Relaxed structures: Fm-3m KCl(100) on I4/mmm Ba2ZrS4(001)

5 cells of KCl(100) on 4 of Ba2ZrS4(001), with [031] along [010]; the film is strained by +0.5% and +0.5% in the plane and +0.1% along its normal. The learned potential PET-MAD placed the film on the substrate, for up to three pairs of terminations. DFT then relaxed up to 6 Å on each side of the interface, with the rest of the substrate held and the rest of the film rigid, and the same atoms of each slab alone.

The interface (24 Ba, 30 Cl, 30 K, 48 S and 12 Zr atoms), relaxed in r2SCAN+rVV10:
144
Lattice="9.917 0 0 0 9.917 0 0 0 53.76" pbc="T T F"
S 4.952 4.953 7.177
S 9.911 4.953 7.177
S 4.952 9.911 7.177
S 9.911 9.911 7.177
Ba 2.486 2.478 7.611
Ba 7.445 2.478 7.611
Ba 2.486 7.436 7.611
Ba 7.445 7.436 7.611
Zr 0.003 4.956 9.715
S 2.48 4.956 9.75
Zr 4.962 4.956 9.715
S 7.439 4.956 9.75
Zr 0.003 9.915 9.715
S 2.48 9.915 9.75
Zr 4.962 9.915 9.715
S 7.439 9.915 9.75
S 0.006 2.477 9.751
S 4.965 2.477 9.751
S 0.006 7.435 9.751
S 4.965 7.435 9.751
Ba 2.479 2.479 11.986
Ba 7.438 2.479 11.986
Ba 2.479 7.438 11.986
Ba 7.438 7.438 11.986
S 0 0 12.329
S 4.958 0 12.329
S 0 4.958 12.329
S 4.958 4.958 12.329
S 2.479 2.479 15.053
S 7.438 2.479 15.053
S 2.479 7.438 15.053
S 7.438 7.438 15.053
Ba 0 0 15.396
Ba 4.958 0 15.396
Ba 0 4.958 15.396
Ba 4.958 4.958 15.396
S 2.479 0 17.632
S 7.438 0 17.632
S 0 2.479 17.632
Zr 2.479 2.479 17.632
S 4.958 2.479 17.632
Zr 7.438 2.479 17.632
S 2.479 4.958 17.632
S 7.438 4.958 17.632
S 0 7.438 17.632
Zr 2.479 7.438 17.632
S 4.958 7.438 17.632
Zr 7.438 7.438 17.632
Ba 0 0 19.868
Ba 4.958 0 19.868
Ba 0 4.958 19.868
Ba 4.958 4.958 19.868
S 2.479 2.479 20.211
S 7.438 2.479 20.211
S 2.479 7.438 20.211
S 7.438 7.438 20.211
S 0 0 22.934
S 4.958 0 22.934
S 0 4.958 22.934
S 4.958 4.958 22.934
Ba 2.479 2.479 23.277
Ba 7.438 2.479 23.277
Ba 2.479 7.438 23.277
Ba 7.438 7.438 23.277
S 2.458 4.929 25.427
Zr 0.014 0.018 25.468
Zr 4.979 0.003 25.544
S 2.495 0.063 25.521
S 5.025 2.47 25.476
S 9.849 2.495 25.501
Zr 0 4.975 25.526
S 0.065 7.455 25.49
S 7.457 9.85 25.483
Zr 4.932 4.948 25.607
S 4.933 7.436 25.619
S 7.428 5.013 25.652
Ba 7.415 2.294 27.694
Ba 2.314 2.558 27.688
Ba 2.492 7.622 27.721
Ba 7.732 7.473 27.768
S 0.002 0.025 28.024
S 5.059 0.078 28.122
S 4.641 4.767 28.112
S 0.102 5.029 28.11
Cl 8.748 7.451 30.839
Cl 2.888 8.625 30.834
Cl 7.465 1.588 30.875
K 4.655 2.532 30.857
Cl 1.633 2.864 30.905
K 0.254 0.162 31.034
K 8.612 4.45 31.007
K 2.632 5.682 30.959
K 5.913 8.544 31.045
Cl 5.657 5.415 31.349
Cl 4.338 2.183 34.002
Cl 2.263 6.108 34.043
K 9.178 7.214 34.008
K 3.223 9.104 34.021
Cl 0.305 0.223 34.133
K 7.308 1.306 34.076
K 1.38 3.133 34.09
Cl 8.375 4.22 34.12
Cl 6.221 8.3 34.129
K 5.343 5.23 34.217
K 0.323 0.234 37.206
Cl 7.265 1.225 37.206
K 4.29 2.217 37.206
Cl 1.315 3.208 37.206
K 8.257 4.2 37.206
Cl 5.282 5.192 37.206
K 2.306 6.184 37.206
Cl 9.248 7.175 37.206
K 6.273 8.167 37.206
Cl 3.298 9.159 37.206
Cl 0.323 0.234 40.331
K 7.265 1.225 40.331
Cl 4.29 2.217 40.331
K 1.315 3.208 40.331
Cl 8.257 4.2 40.331
K 5.282 5.192 40.331
Cl 2.306 6.184 40.331
K 9.248 7.175 40.331
Cl 6.273 8.167 40.331
K 3.298 9.159 40.331
K 0.335 0.241 43.458
Cl 7.261 1.222 43.457
K 4.302 2.224 43.458
Cl 1.311 3.206 43.457
K 8.269 4.207 43.458
Cl 5.278 5.189 43.457
K 2.319 6.191 43.458
Cl 9.244 7.173 43.457
K 6.286 8.174 43.458
Cl 3.294 9.156 43.457
Cl 0.324 0.229 46.577
K 7.267 1.224 46.559
Cl 4.291 2.213 46.577
K 1.317 3.207 46.559
Cl 8.258 4.196 46.577
K 5.284 5.19 46.559
Cl 2.308 6.18 46.577
K 9.251 7.174 46.559
Cl 6.274 8.163 46.577
K 3.3 9.157 46.559

The strained slab of Fm-3m KCl(100) alone (30 Cl and 30 K atoms), relaxed in r2SCAN+rVV10:
60
Lattice="9.917 0 0 0 9.917 0 0 0 28.8" pbc="T T F"
K 0.332 0.231 6.623
Cl 7.271 1.222 6.597
K 4.304 2.21 6.626
Cl 1.319 3.201 6.597
K 8.26 4.197 6.623
Cl 5.285 5.189 6.596
K 2.312 6.182 6.623
Cl 9.252 7.169 6.597
K 6.28 8.161 6.623
Cl 3.301 9.154 6.599
Cl 0.318 0.22 9.713
K 7.261 1.21 9.712
Cl 4.287 2.208 9.714
K 1.312 3.197 9.709
Cl 8.251 4.189 9.713
K 5.278 5.183 9.708
Cl 2.3 6.173 9.712
K 9.248 7.161 9.711
Cl 6.269 8.155 9.714
K 3.297 9.146 9.711
K 0.312 0.228 12.834
Cl 7.254 1.22 12.834
K 4.279 2.212 12.834
Cl 1.304 3.203 12.834
K 8.246 4.195 12.834
Cl 5.271 5.187 12.834
K 2.296 6.178 12.834
Cl 9.237 7.17 12.834
K 6.262 8.162 12.834
Cl 3.287 9.153 12.834
Cl 0.312 0.228 15.958
K 7.254 1.22 15.958
Cl 4.279 2.212 15.958
K 1.304 3.203 15.958
Cl 8.246 4.195 15.958
K 5.271 5.187 15.958
Cl 2.296 6.178 15.958
K 9.237 7.17 15.958
Cl 6.262 8.162 15.958
K 3.287 9.153 15.958
K 0.325 0.235 19.085
Cl 7.25 1.217 19.084
K 4.291 2.219 19.085
Cl 1.3 3.201 19.084
K 8.258 4.202 19.085
Cl 5.267 5.184 19.084
K 2.308 6.185 19.085
Cl 9.233 7.167 19.084
K 6.275 8.169 19.085
Cl 3.283 9.151 19.084
Cl 0.313 0.224 22.204
K 7.256 1.218 22.186
Cl 4.28 2.208 22.204
K 1.306 3.202 22.186
Cl 8.247 4.191 22.204
K 5.273 5.185 22.186
Cl 2.297 6.174 22.204
K 9.24 7.168 22.186
Cl 6.263 8.158 22.204
K 3.289 9.152 22.186
